Relaxed point defects in NaLiNb2Te4 (Pnnm)

Each is one defect in a periodic cell, named by the atoms that it adds and removes. Nearby atoms may have rearranged, and its site needn't be the most stable one. Unless it was free, the lattice is the bulk crystal's, which may come from another functional.

Li in place of one Te atom (Li9Na8Nb16Te31, charge -1), relaxed in r2SCAN+rVV10:
64
Lattice="-6.5622 0 7.5708 -6.5622 0 -7.5708 0 -15.4423 0" pbc="T T T"
Te -7.637 -13.364 -5.677
Te -7.615 -9.827 -5.7
Te -5.502 -5.628 -5.679
Te -5.43 -2.069 -5.671
Na -6.603 -15.437 -3.751
Te -4.406 -13.413 -3.784
Nb -6.569 -11.598 -3.753
Li -6.598 -7.784 -3.76
Te -8.716 -5.617 -3.794
Nb -6.548 -3.834 -3.773
Te -8.773 -2.096 -3.811
Te -4.45 -9.761 -3.71
Li -9.814 -0.074 -2.192
Nb -9.947 -11.493 -2.018
Li -3.252 -15.258 -1.851
Te -7.831 -13.355 -1.882
Nb -3.299 -11.6 -1.907
Te -7.681 -9.79 -1.899
Na -9.876 -7.724 -1.916
Na -3.247 -7.729 -1.854
Te -5.499 -5.645 -1.875
Nb -9.847 -3.865 -1.886
Nb -3.284 -3.871 -1.87
Te -5.431 -2.075 -1.878
Na -6.598 -15.403 0.004
Na -12.976 -15.348 0.014
Li -10.291 -13.36 -0.032
Te -4.393 -13.368 0.002
Nb -12.972 -11.626 0.042
Nb -6.636 -11.613 -0.004
Te -4.427 -9.867 -0.004
Te -10.939 -9.82 -0.013
Li -13.066 -7.888 -0.011
Li -6.587 -7.866 0.005
Te -8.718 -5.624 -0.002
Te -2.131 -5.619 0.002
Nb -13.117 -3.818 -0.003
Nb -6.576 -3.827 0.003
Te -8.794 -2.036 -0.001
Te -2.202 -2.041 0
Li -3.271 -15.287 1.872
Te -7.853 -13.35 1.874
Nb -3.292 -11.594 1.902
Te -7.71 -9.803 1.891
Na -9.887 -7.719 1.895
Na -3.254 -7.728 1.851
Te -5.499 -5.644 1.882
Nb -9.844 -3.865 1.887
Nb -3.287 -3.868 1.869
Te -5.435 -2.072 1.886
Nb -10 -11.507 1.999
Li -9.824 -0.116 2.151
Nb -6.576 -11.599 3.742
Te -4.458 -9.765 3.701
Na -6.613 -15.418 3.758
Te -4.403 -13.399 3.786
Li -6.615 -7.854 3.763
Te -8.712 -5.619 3.79
Nb -6.547 -3.834 3.78
Te -8.769 -2.095 3.815
Te -7.621 -13.347 5.704
Te -7.613 -9.846 5.716
Te -5.499 -5.632 5.679
Te -5.429 -2.063 5.673

Nb in place of one Na atom (Li8Na7Nb17Te32, charge +2, atomic moments summing to 1.6 μB), loosely relaxed in r2SCAN+rVV10:
64
Lattice="-6.5622 0 7.5708 -6.5622 0 -7.5708 0 -15.4423 0" pbc="T T T"
Te -7.667 -13.472 -5.694
Te -7.615 -9.878 -5.695
Te -5.505 -5.565 -5.697
Te -5.453 -1.971 -5.695
Te -4.336 -13.432 -3.776
Nb -6.541 -11.671 -3.807
Te -4.391 -9.883 -3.777
Li -6.558 -7.723 -3.782
Te -8.727 -5.561 -3.778
Nb -6.577 -3.772 -3.806
Te -8.785 -2.014 -3.775
Na -6.561 -0.002 -3.73
Li -9.834 -15.426 -1.899
Te -7.682 -13.384 -1.889
Nb -9.862 -11.642 -1.901
Nb -3.26 -11.645 -1.873
Te -7.638 -9.865 -1.911
Na -9.851 -7.723 -1.893
Na -3.268 -7.718 -1.895
Te -5.483 -5.579 -1.909
Nb -9.859 -3.8 -1.871
Nb -3.257 -3.805 -1.903
Te -5.435 -2.06 -1.889
Li -3.286 -0.019 -1.901
Te -10.918 -13.491 -0.001
Te -4.353 -13.431 -0.004
Nb -13.112 -11.7 -0.003
Nb -6.549 -11.643 -0.003
Te -10.97 -9.889 -0.003
Te -4.389 -9.869 -0.004
Li -6.56 -7.723 -0.003
Te -8.728 -5.575 -0.002
Te -2.148 -5.556 -0.003
Nb -6.57 -3.799 -0.003
Nb -0.009 -3.743 -0.004
Te -8.765 -2.013 -0.004
Te -2.204 -1.953 -0.002
Na -6.558 0 -0.004
Te -7.682 -13.385 1.883
Nb -9.862 -11.642 1.897
Nb -3.26 -11.645 1.865
Te -7.638 -9.865 1.904
Na -9.851 -7.724 1.888
Na -3.269 -7.719 1.888
Te -5.484 -5.579 1.903
Nb -9.86 -3.799 1.865
Nb -3.258 -3.804 1.896
Te -5.435 -2.059 1.882
Li -9.835 -0.008 1.892
Li -3.288 -0.015 1.888
Na -6.561 -0.001 3.726
Te -4.335 -13.431 3.77
Nb -6.541 -11.671 3.8
Te -4.39 -9.884 3.773
Li -6.559 -7.722 3.775
Te -8.726 -5.56 3.77
Nb -6.576 -3.771 3.8
Te -8.784 -2.014 3.77
Te -7.668 -13.471 5.688
Te -7.615 -9.878 5.688
Te -5.506 -5.565 5.688
Te -5.451 -1.971 5.69
Li -6.559 -7.723 7.567
Nb -6.561 0.001 7.567

Nb in place of one Na atom (Li8Na7Nb17Te32, charge +4), loosely relaxed in r2SCAN+rVV10:
64
Lattice="-6.5622 0 7.5708 -6.5622 0 -7.5708 0 -15.4423 0" pbc="T T T"
Te -7.662 -13.5 -5.721
Te -7.627 -9.852 -5.685
Te -5.519 -5.586 -5.69
Te -5.485 -1.933 -5.726
Te -4.35 -13.414 -3.773
Nb -6.584 -11.671 -3.82
Te -4.405 -9.895 -3.772
Li -6.572 -7.715 -3.777
Te -8.738 -5.538 -3.773
Nb -6.556 -3.764 -3.822
Te -8.793 -2.02 -3.772
Na -6.565 -15.44 -3.734
Li -9.851 -15.429 -1.893
Te -7.7 -13.396 -1.893
Nb -9.866 -11.642 -1.886
Nb -3.233 -11.645 -1.868
Te -7.649 -9.86 -1.913
Na -9.855 -7.721 -1.893
Na -3.285 -7.716 -1.893
Te -5.495 -5.575 -1.912
Nb -9.916 -3.791 -1.869
Nb -3.28 -3.792 -1.888
Te -5.446 -2.04 -1.89
Li -3.26 -0.009 -1.868
Nb -0.014 -15.437 0
Te -10.976 -13.487 0.001
Te -4.367 -13.414 -0.001
Nb -0.033 -11.67 0
Nb -6.597 -11.648 0
Te -10.985 -9.887 0
Te -4.41 -9.885 -0.001
Li -6.57 -7.716 0
Li -0.014 -7.717 0
Te -8.74 -5.55 0
Te -2.161 -5.548 0
Nb -13.115 -3.765 -0.001
Nb -6.552 -3.788 0.001
Te -8.784 -2.024 0
Te -2.168 -1.948 0
Na -6.577 0.001 0.001
Li -9.851 -15.429 1.893
Te -7.701 -13.396 1.894
Nb -9.866 -11.642 1.888
Nb -3.233 -11.644 1.867
Te -7.65 -9.86 1.914
Na -9.856 -7.721 1.894
Na -3.285 -7.717 1.893
Te -5.495 -5.576 1.912
Nb -9.917 -3.791 1.87
Nb -3.281 -3.792 1.888
Te -5.446 -2.039 1.892
Li -3.259 -0.009 1.867
Na -6.565 -15.439 3.734
Te -4.35 -13.414 3.773
Nb -6.584 -11.671 3.821
Te -4.405 -9.896 3.774
Li -6.572 -7.716 3.777
Te -8.737 -5.538 3.772
Nb -6.556 -3.764 3.823
Te -8.791 -2.02 3.772
Te -7.662 -13.501 5.722
Te -7.627 -9.852 5.686
Te -5.519 -5.586 5.69
Te -5.485 -1.932 5.726

Nb in place of one Na atom (Li8Na7Nb17Te32, charge -2), loosely relaxed in r2SCAN+rVV10:
64
Lattice="-6.5622 0 7.5708 -6.5622 0 -7.5708 0 -15.4423 0" pbc="T T T"
Te -7.651 -13.484 -5.703
Te -7.604 -9.845 -5.7
Te -5.515 -5.6 -5.701
Te -5.47 -1.962 -5.703
Te -4.33 -13.414 -3.77
Nb -6.524 -11.644 -3.821
Te -4.384 -9.845 -3.763
Te -8.736 -5.599 -3.765
Nb -6.595 -3.801 -3.821
Te -8.788 -2.029 -3.77
Na -6.558 -0.001 -3.763
Li -6.56 -7.723 -3.748
Te -7.697 -13.358 -1.898
Nb -9.9 -11.613 -1.894
Nb -3.248 -11.618 -1.853
Te -7.643 -9.85 -1.907
Na -9.853 -7.729 -1.895
Na -3.265 -7.713 -1.897
Te -5.477 -5.596 -1.907
Nb -9.872 -3.826 -1.852
Nb -3.22 -3.832 -1.895
Te -5.423 -2.086 -1.898
Li -9.984 -15.429 -1.841
Li -3.139 -0.017 -1.844
Te -10.943 -13.502 0
Te -4.333 -13.426 -0.002
Nb -13.114 -11.69 -0.004
Nb -6.536 -11.628 -0.002
Te -10.998 -9.844 -0.002
Te -4.394 -9.833 -0.004
Li -6.559 -7.723 -0.003
Te -8.723 -5.612 -0.003
Te -2.122 -5.599 -0.002
Nb -6.583 -3.816 -0.003
Nb -0.005 -3.755 -0.005
Te -8.783 -2.016 -0.004
Te -2.176 -1.942 -0.002
Na -6.557 0.001 -0.005
Nb -3.246 -11.617 1.846
Nb -9.873 -3.826 1.844
Li -9.985 -0.007 1.831
Li -3.139 -0.01 1.836
Te -7.697 -13.358 1.892
Nb -9.898 -11.611 1.89
Te -7.641 -9.848 1.902
Na -9.852 -7.728 1.89
Na -3.267 -7.715 1.89
Te -5.477 -5.595 1.901
Nb -3.221 -3.832 1.889
Te -5.422 -2.085 1.891
Li -6.56 -7.723 3.743
Te -4.331 -13.414 3.763
Nb -6.525 -11.644 3.816
Te -4.385 -9.847 3.759
Te -8.735 -5.597 3.757
Nb -6.594 -3.8 3.815
Te -8.789 -2.03 3.763
Na -6.561 -0.001 3.755
Te -7.654 -13.484 5.695
Te -7.607 -9.845 5.694
Te -5.514 -5.6 5.694
Te -5.466 -1.961 5.695
Li -6.56 -7.723 7.567
Nb -6.56 -0.002 7.566

Nb in place of one Na atom (Li8Na7Nb17Te32, charge +1, atomic moments summing to 2.4 μB), loosely relaxed in r2SCAN+rVV10:
64
Lattice="-6.5622 0 7.5708 -6.5622 0 -7.5708 0 -15.4423 0" pbc="T T T"
Te -7.671 -13.454 -5.694
Te -7.616 -9.857 -5.692
Te -5.503 -5.586 -5.692
Te -5.45 -1.991 -5.692
Te -4.336 -13.416 -3.772
Nb -6.539 -11.653 -3.805
Te -4.394 -9.863 -3.776
Li -6.56 -7.723 -3.773
Te -8.728 -5.581 -3.777
Nb -6.58 -3.793 -3.804
Te -8.784 -2.029 -3.772
Na -6.561 -0.001 -3.748
Li -9.848 -15.427 -1.895
Te -7.687 -13.375 -1.896
Nb -9.863 -11.623 -1.905
Nb -3.265 -11.623 -1.87
Te -7.636 -9.852 -1.908
Na -9.848 -7.726 -1.895
Na -3.269 -7.718 -1.896
Te -5.483 -5.594 -1.907
Nb -9.854 -3.82 -1.868
Nb -3.256 -3.821 -1.905
Te -5.433 -2.07 -1.895
Li -3.273 -0.017 -1.896
Te -10.913 -13.475 -0.002
Te -4.35 -13.417 -0.005
Nb -13.115 -11.666 -0.003
Nb -6.552 -11.635 -0.003
Te -10.97 -9.871 -0.002
Te -4.397 -9.851 -0.004
Li -6.56 -7.723 -0.003
Te -8.722 -5.593 -0.003
Te -2.148 -5.573 -0.002
Nb -6.566 -3.81 -0.003
Nb -0.003 -3.778 -0.004
Te -8.766 -2.026 -0.004
Te -2.205 -1.969 -0.002
Na -6.558 0.001 -0.005
Te -7.687 -13.375 1.888
Nb -9.863 -11.622 1.901
Nb -3.264 -11.623 1.862
Te -7.635 -9.852 1.903
Na -9.848 -7.725 1.89
Na -3.27 -7.719 1.889
Te -5.484 -5.594 1.902
Nb -9.855 -3.82 1.861
Nb -3.258 -3.821 1.899
Te -5.434 -2.069 1.889
Li -9.848 -0.004 1.887
Li -3.274 -0.014 1.885
Na -6.561 0 3.743
Te -4.336 -13.416 3.765
Nb -6.54 -11.653 3.799
Te -4.393 -9.864 3.77
Li -6.56 -7.722 3.768
Te -8.727 -5.579 3.77
Nb -6.579 -3.792 3.799
Te -8.783 -2.029 3.765
Te -7.672 -13.453 5.687
Te -7.617 -9.858 5.686
Te -5.502 -5.587 5.686
Te -5.449 -1.99 5.686
Li -6.559 -7.723 7.568
Nb -6.559 -0.001 7.567

Nb in place of one Na atom (Li8Na7Nb17Te32, charge -1, atomic moments summing to 0.8 μB), loosely relaxed in r2SCAN+rVV10:
64
Lattice="-6.5622 0 7.5708 -6.5622 0 -7.5708 0 -15.4423 0" pbc="T T T"
Te -7.645 -13.459 -5.718
Te -7.615 -9.841 -5.683
Te -5.506 -5.602 -5.684
Te -5.475 -1.987 -5.718
Te -4.332 -13.416 -3.778
Nb -6.533 -11.649 -3.81
Te -4.39 -9.854 -3.776
Te -8.731 -5.591 -3.777
Nb -6.587 -3.796 -3.809
Te -8.787 -2.028 -3.778
Na -6.558 -0.001 -3.778
Li -6.56 -7.723 -3.743
Te -7.691 -13.375 -1.9
Nb -9.87 -11.617 -1.897
Nb -3.254 -11.623 -1.873
Te -7.631 -9.848 -1.903
Na -9.842 -7.725 -1.896
Na -3.279 -7.719 -1.896
Te -5.489 -5.597 -1.902
Nb -9.864 -3.822 -1.872
Nb -3.248 -3.828 -1.898
Te -5.428 -2.07 -1.899
Li -9.983 -15.434 -1.832
Li -3.138 -0.011 -1.834
Te -10.951 -13.474 -0.002
Te -4.334 -13.419 -0.003
Nb -13.115 -11.644 -0.003
Nb -6.544 -11.639 -0.003
Te -10.969 -9.849 -0.003
Te -4.395 -9.849 -0.004
Li -6.56 -7.723 -0.003
Te -8.723 -5.596 -0.003
Te -2.151 -5.597 -0.003
Nb -6.575 -3.805 -0.004
Nb -0.006 -3.8 -0.004
Te -8.783 -2.024 -0.003
Te -2.17 -1.97 -0.003
Na -6.557 0.001 -0.006
Li -9.984 -0.006 1.823
Li -3.138 -0.006 1.827
Te -7.692 -13.374 1.892
Nb -9.871 -11.617 1.892
Nb -3.254 -11.622 1.867
Te -7.633 -9.847 1.896
Na -9.843 -7.724 1.892
Na -3.28 -7.72 1.891
Te -5.489 -5.597 1.895
Nb -9.865 -3.822 1.867
Nb -3.249 -3.828 1.891
Te -5.428 -2.069 1.891
Li -6.559 -7.723 3.737
Te -4.332 -13.416 3.773
Nb -6.534 -11.649 3.803
Te -4.389 -9.855 3.773
Te -8.728 -5.591 3.771
Nb -6.585 -3.795 3.803
Te -8.786 -2.028 3.772
Na -6.559 -0.001 3.77
Te -7.645 -13.459 5.712
Te -7.617 -9.841 5.677
Te -5.504 -5.603 5.676
Te -5.473 -1.985 5.712
Li -6.559 -7.723 7.567
Nb -6.559 -0.002 7.568

Nb in place of one Li atom (Li7Na8Nb17Te32, charge +2, atomic moments summing to 1.6 μB), loosely relaxed in r2SCAN+rVV10:
64
Lattice="-6.5622 0 7.5708 -6.5622 0 -7.5708 0 -15.4423 0" pbc="T T T"
Te -7.678 -13.288 -5.698
Te -7.639 -9.709 -5.671
Te -5.482 -5.727 -5.671
Te -5.444 -2.149 -5.699
Na -6.56 -15.441 -3.807
Te -4.349 -13.316 -3.783
Nb -6.553 -11.547 -3.8
Te -4.407 -9.769 -3.786
Li -6.552 -7.736 -3.763
Te -8.713 -5.666 -3.785
Nb -6.568 -3.889 -3.799
Te -8.774 -2.121 -3.782
Li -9.851 -15.433 -1.893
Te -7.694 -13.309 -1.91
Nb -9.853 -11.514 -1.908
Nb -3.282 -11.513 -1.88
Te -7.621 -9.775 -1.889
Na -9.793 -7.725 -1.916
Na -3.325 -7.71 -1.918
Te -5.501 -5.662 -1.888
Nb -9.84 -3.924 -1.878
Nb -3.269 -3.922 -1.909
Te -5.428 -2.128 -1.907
Li -3.272 -0.007 -1.893
Na -6.559 -15.438 -0.009
Te -10.928 -13.296 -0.004
Te -4.343 -13.331 -0.005
Nb -6.556 -11.571 -0.005
Nb -0.004 -11.503 -0.005
Te -4.424 -9.768 -0.006
Te -10.955 -9.734 -0.004
Li -6.561 -7.719 -0.002
Te -8.698 -5.668 -0.004
Te -2.168 -5.701 -0.004
Nb -13.118 -3.934 -0.005
Nb -6.565 -3.866 -0.004
Te -8.777 -2.105 -0.004
Te -2.194 -2.141 -0.004
Li -9.85 -15.432 1.885
Te -7.693 -13.31 1.898
Nb -9.852 -11.515 1.9
Nb -3.281 -11.513 1.869
Te -7.62 -9.777 1.88
Na -9.791 -7.725 1.904
Na -3.325 -7.71 1.906
Te -5.501 -5.662 1.88
Nb -9.841 -3.923 1.87
Nb -3.271 -3.921 1.901
Te -5.43 -2.127 1.898
Li -3.272 -0.007 1.885
Na -6.559 -15.439 3.796
Te -4.347 -13.315 3.774
Nb -6.552 -11.548 3.79
Te -4.407 -9.769 3.775
Li -6.551 -7.714 3.755
Te -8.714 -5.666 3.774
Nb -6.568 -3.89 3.79
Te -8.772 -2.121 3.774
Te -7.68 -13.287 5.687
Te -7.639 -9.71 5.662
Te -5.484 -5.728 5.663
Te -5.443 -2.15 5.686
Na -6.56 -15.439 7.562
Nb -6.562 -7.718 7.567

Nb in place of one Li atom (Li7Na8Nb17Te32, charge +4), relaxed in r2SCAN+rVV10:
64
Lattice="-6.5622 0 7.5708 -6.5622 0 -7.5708 0 -15.4423 0" pbc="T T T"
Te -7.684 -13.306 -5.697
Te -7.621 -9.673 -5.711
Te -5.499 -5.764 -5.712
Te -5.438 -2.132 -5.697
Na -6.559 -15.44 -3.802
Te -4.353 -13.289 -3.786
Nb -6.589 -11.539 -3.821
Te -4.415 -9.773 -3.786
Li -6.551 -7.736 -3.773
Te -8.707 -5.663 -3.785
Nb -6.533 -3.899 -3.821
Te -8.768 -2.146 -3.785
Li -9.846 -15.433 -1.896
Te -7.7 -13.307 -1.917
Nb -9.846 -11.497 -1.893
Nb -3.244 -11.5 -1.88
Te -7.624 -9.756 -1.897
Na -9.8 -7.724 -1.91
Na -3.319 -7.712 -1.912
Te -5.499 -5.681 -1.896
Nb -9.876 -3.935 -1.879
Nb -3.276 -3.939 -1.896
Te -5.424 -2.131 -1.915
Li -3.277 -0.007 -1.896
Na -6.56 -15.438 -0.009
Te -10.927 -13.285 -0.002
Te -4.35 -13.307 -0.005
Nb -6.593 -11.562 -0.005
Nb -0.035 -11.526 -0.004
Te -4.428 -9.777 -0.006
Te -11.012 -9.715 -0.004
Li -6.561 -7.718 -0.002
Te -8.696 -5.66 -0.004
Te -2.115 -5.72 -0.004
Nb -13.089 -3.911 -0.004
Nb -6.531 -3.876 -0.004
Te -2.195 -2.152 -0.005
Te -8.77 -2.129 -0.004
Li -9.845 -15.433 1.887
Te -7.699 -13.307 1.905
Nb -9.845 -11.495 1.884
Nb -3.244 -11.5 1.87
Te -7.62 -9.756 1.89
Na -9.796 -7.724 1.899
Na -3.321 -7.712 1.901
Te -5.5 -5.682 1.888
Nb -9.877 -3.935 1.871
Nb -3.277 -3.939 1.886
Te -5.425 -2.13 1.904
Li -3.277 -0.008 1.887
Na -6.558 -15.439 3.788
Te -4.351 -13.29 3.775
Nb -6.588 -11.541 3.812
Te -4.415 -9.774 3.778
Li -6.547 -7.712 3.766
Te -8.706 -5.662 3.775
Nb -6.532 -3.898 3.811
Te -8.765 -2.145 3.775
Te -7.684 -13.306 5.687
Te -7.62 -9.673 5.702
Te -5.499 -5.763 5.704
Te -5.438 -2.132 5.686
Na -6.559 -15.44 7.562
Nb -6.563 -7.717 7.566

Nb in place of one Li atom (Li7Na8Nb17Te32, charge -2), relaxed in r2SCAN+rVV10:
64
Lattice="-6.5622 0 7.5708 -6.5622 0 -7.5708 0 -15.4423 0" pbc="T T T"
Te -7.675 -13.318 -5.702
Te -7.629 -9.704 -5.683
Te -5.49 -5.734 -5.684
Te -5.446 -2.119 -5.699
Li -6.553 -7.74 -3.911
Na -6.561 -15.439 -3.783
Te -4.339 -13.357 -3.773
Nb -6.535 -11.576 -3.813
Te -4.406 -9.781 -3.778
Te -8.716 -5.653 -3.78
Nb -6.584 -3.863 -3.812
Te -8.782 -2.081 -3.774
Li -9.843 -15.424 -1.902
Te -7.707 -13.319 -1.906
Nb -9.894 -11.538 -1.901
Nb -3.278 -11.542 -1.865
Te -7.636 -9.796 -1.904
Na -9.849 -7.726 -1.894
Na -3.264 -7.71 -1.89
Te -5.486 -5.643 -1.901
Nb -9.843 -3.895 -1.864
Nb -3.234 -3.897 -1.903
Te -5.418 -2.117 -1.904
Li -3.279 -0.006 -1.901
Na -6.562 -15.438 -0.009
Te -4.347 -13.37 -0.005
Te -10.943 -13.338 -0.004
Nb -6.547 -11.589 -0.006
Te -4.413 -9.777 -0.005
Te -10.991 -9.717 -0.004
Li -6.56 -7.725 -0.003
Te -8.709 -5.659 -0.002
Te -2.132 -5.714 -0.005
Nb -13.116 -3.915 -0.004
Nb -6.573 -3.85 -0.005
Te -8.773 -2.068 -0.003
Te -2.179 -2.101 -0.005
Li -9.843 -15.423 1.894
Te -7.706 -13.32 1.894
Nb -9.894 -11.538 1.892
Nb -3.277 -11.541 1.855
Te -7.635 -9.798 1.893
Na -9.849 -7.726 1.887
Na -3.265 -7.709 1.881
Te -5.488 -5.644 1.893
Nb -9.846 -3.895 1.857
Nb -3.235 -3.897 1.893
Te -5.419 -2.117 1.894
Li -3.278 -0.007 1.892
Na -6.561 -15.438 3.769
Te -4.337 -13.358 3.765
Nb -6.533 -11.576 3.804
Te -4.405 -9.78 3.771
Te -8.717 -5.653 3.771
Nb -6.584 -3.863 3.803
Te -8.781 -2.081 3.765
Li -6.551 -7.716 3.901
Te -7.677 -13.317 5.69
Te -7.631 -9.703 5.672
Te -5.488 -5.733 5.676
Te -5.445 -2.121 5.688
Nb -6.564 -11.52 7.565
Nb -6.56 -7.718 7.565
Na -6.562 0.001 7.561

Nb in place of one Li atom (Li7Na8Nb17Te32, charge -4), relaxed in r2SCAN+rVV10:
64
Lattice="-6.5622 0 7.5708 -6.5622 0 -7.5708 0 -15.4423 0" pbc="T T T"
Te -5.536 -5.793 -5.755
Te -7.701 -13.299 -5.695
Te -7.649 -9.73 -5.666
Te -5.448 -1.993 -5.696
Li -6.594 -7.738 -3.93
Nb -6.436 -3.88 -3.884
Na -6.605 -15.401 -3.769
Te -4.333 -13.393 -3.757
Nb -6.491 -11.578 -3.812
Te -4.408 -9.738 -3.761
Te -8.677 -5.612 -3.753
Te -8.731 -2.136 -3.755
Te -7.73 -13.288 -1.896
Nb -9.969 -11.533 -1.937
Nb -3.321 -11.535 -1.855
Te -7.656 -9.827 -1.898
Na -9.818 -7.704 -1.901
Na -3.212 -7.663 -1.889
Te -5.473 -5.684 -1.913
Nb -10.004 -3.908 -1.877
Nb -3.27 -3.91 -1.904
Te -5.411 -2.1 -1.911
Li -3.226 -0.073 -1.92
Li -9.824 -0.012 -1.904
Na -0.054 -15.395 -0.006
Te -4.337 -13.402 -0.006
Te -10.959 -13.336 -0.006
Nb -6.483 -11.581 -0.006
Nb -0.007 -11.503 -0.006
Te -10.987 -9.704 -0.007
Te -4.393 -9.735 -0.004
Nb -0.055 -7.873 -0.009
Li -6.588 -7.729 -0.004
Te -2.063 -5.661 -0.004
Te -8.707 -5.609 -0.005
Nb -6.469 -3.869 -0.003
Nb -13.029 -3.837 -0.003
Te -8.77 -2.14 -0.001
Te -2.18 -2.115 -0.004
Na -6.602 0.001 -0.002
Nb -3.322 -11.536 1.845
Te -7.73 -13.287 1.886
Nb -9.969 -11.532 1.923
Te -7.655 -9.828 1.886
Na -9.818 -7.704 1.882
Na -3.212 -7.662 1.883
Te -5.472 -5.683 1.905
Nb -10.009 -3.91 1.869
Nb -3.268 -3.909 1.895
Te -5.41 -2.101 1.906
Li -3.226 -0.074 1.911
Li -9.825 -0.007 1.896
Te -4.333 -13.396 3.747
Te -4.409 -9.739 3.749
Te -8.679 -5.614 3.743
Te -8.734 -2.138 3.745
Na -6.608 -15.405 3.762
Nb -6.489 -11.579 3.802
Li -6.595 -7.724 3.926
Nb -6.438 -3.881 3.876
Te -7.702 -13.299 5.684
Te -7.65 -9.731 5.652
Te -5.533 -5.789 5.747
Te -5.448 -1.996 5.687

Nb in place of one Li atom (Li7Na8Nb17Te32, charge +1, atomic moments summing to 2.4 μB), relaxed in r2SCAN+rVV10:
64
Lattice="-6.5622 0 7.5708 -6.5622 0 -7.5708 0 -15.4423 0" pbc="T T T"
Te -7.682 -13.312 -5.689
Te -7.629 -9.737 -5.674
Te -5.492 -5.699 -5.673
Te -5.438 -2.126 -5.689
Na -6.559 -15.44 -3.798
Te -4.344 -13.336 -3.782
Nb -6.545 -11.567 -3.795
Te -4.405 -9.781 -3.779
Li -6.555 -7.733 -3.788
Te -8.716 -5.655 -3.78
Nb -6.575 -3.87 -3.794
Te -8.777 -2.1 -3.781
Li -9.843 -15.432 -1.895
Te -7.692 -13.32 -1.905
Nb -9.854 -11.532 -1.913
Nb -3.281 -11.531 -1.877
Te -7.629 -9.78 -1.897
Na -9.825 -7.723 -1.905
Na -3.295 -7.713 -1.904
Te -5.494 -5.657 -1.895
Nb -9.838 -3.905 -1.876
Nb -3.267 -3.905 -1.913
Te -5.429 -2.117 -1.901
Li -3.279 -0.007 -1.895
Na -6.559 -15.438 -0.009
Te -10.918 -13.32 -0.005
Te -4.35 -13.343 -0.005
Nb -6.562 -11.574 -0.004
Nb -0.004 -11.556 -0.005
Te -10.966 -9.762 -0.005
Te -4.419 -9.779 -0.005
Li -6.561 -7.719 -0.003
Te -8.703 -5.659 -0.004
Te -2.156 -5.674 -0.004
Nb -13.118 -3.881 -0.005
Nb -6.561 -3.863 -0.004
Te -8.77 -2.092 -0.004
Te -2.204 -2.116 -0.005
Li -9.844 -15.432 1.886
Te -7.694 -13.32 1.893
Nb -9.855 -11.531 1.903
Nb -3.282 -11.531 1.868
Te -7.63 -9.78 1.889
Na -9.827 -7.723 1.893
Na -3.294 -7.715 1.894
Te -5.492 -5.658 1.887
Nb -9.839 -3.905 1.868
Nb -3.267 -3.904 1.904
Te -5.429 -2.116 1.893
Li -3.279 -0.007 1.887
Na -6.559 -15.439 3.785
Te -4.345 -13.336 3.772
Nb -6.547 -11.567 3.785
Te -4.405 -9.781 3.771
Li -6.553 -7.714 3.78
Te -8.716 -5.656 3.77
Nb -6.574 -3.871 3.784
Te -8.776 -2.101 3.773
Te -7.683 -13.312 5.678
Te -7.629 -9.736 5.665
Te -5.491 -5.7 5.666
Te -5.438 -2.126 5.677
Na -6.559 -15.44 7.562
Nb -6.561 -7.717 7.567

Nb in place of one Li atom (Li7Na8Nb17Te32, charge -1, atomic moments summing to 0.8 μB), relaxed in r2SCAN+rVV10:
64
Lattice="-6.5622 0 7.5708 -6.5622 0 -7.5708 0 -15.4423 0" pbc="T T T"
Te -7.686 -13.325 -5.683
Te -7.624 -9.731 -5.71
Te -5.501 -5.705 -5.706
Te -5.433 -2.113 -5.682
Li -6.556 -7.736 -3.935
Te -4.348 -13.345 -3.785
Nb -6.55 -11.566 -3.805
Te -4.407 -9.782 -3.785
Te -8.713 -5.655 -3.785
Nb -6.572 -3.868 -3.803
Te -8.776 -2.09 -3.785
Na -6.558 0.002 -3.78
Li -9.827 -15.426 -1.906
Te -7.692 -13.32 -1.902
Nb -9.861 -11.533 -1.905
Nb -3.282 -11.537 -1.883
Te -7.632 -9.776 -1.904
Na -9.854 -7.722 -1.885
Na -3.266 -7.714 -1.883
Te -5.49 -5.661 -1.905
Nb -9.837 -3.901 -1.882
Nb -3.259 -3.904 -1.903
Te -5.427 -2.117 -1.899
Li -3.295 -0.004 -1.905
Na -6.559 -15.44 -0.009
Te -4.355 -13.351 -0.005
Te -10.913 -13.335 -0.005
Nb -6.562 -11.572 -0.005
Te -4.412 -9.784 -0.004
Te -10.999 -9.75 -0.005
Li -6.558 -7.722 -0.003
Te -8.707 -5.654 -0.003
Te -2.12 -5.687 -0.004
Nb -13.119 -3.86 -0.005
Nb -6.56 -3.865 -0.004
Te -8.766 -2.085 -0.003
Te -2.208 -2.099 -0.005
Li -9.828 -15.425 1.898
Te -7.693 -13.321 1.89
Nb -9.862 -11.534 1.895
Nb -3.283 -11.538 1.875
Te -7.632 -9.776 1.895
Na -9.856 -7.722 1.878
Na -3.263 -7.714 1.876
Te -5.49 -5.661 1.896
Nb -9.839 -3.901 1.874
Nb -3.259 -3.903 1.895
Te -5.428 -2.117 1.889
Li -3.294 -0.004 1.897
Te -4.348 -13.346 3.777
Nb -6.551 -11.567 3.795
Te -4.408 -9.781 3.776
Te -8.714 -5.656 3.778
Nb -6.573 -3.868 3.794
Te -8.776 -2.091 3.777
Na -6.561 0.001 3.766
Li -6.555 -7.716 3.924
Te -7.688 -13.326 5.672
Te -7.624 -9.73 5.697
Te -5.499 -5.705 5.697
Te -5.431 -2.114 5.672
Na -6.558 -15.441 7.562
Nb -6.565 -11.575 7.564
Nb -6.559 -7.719 7.565
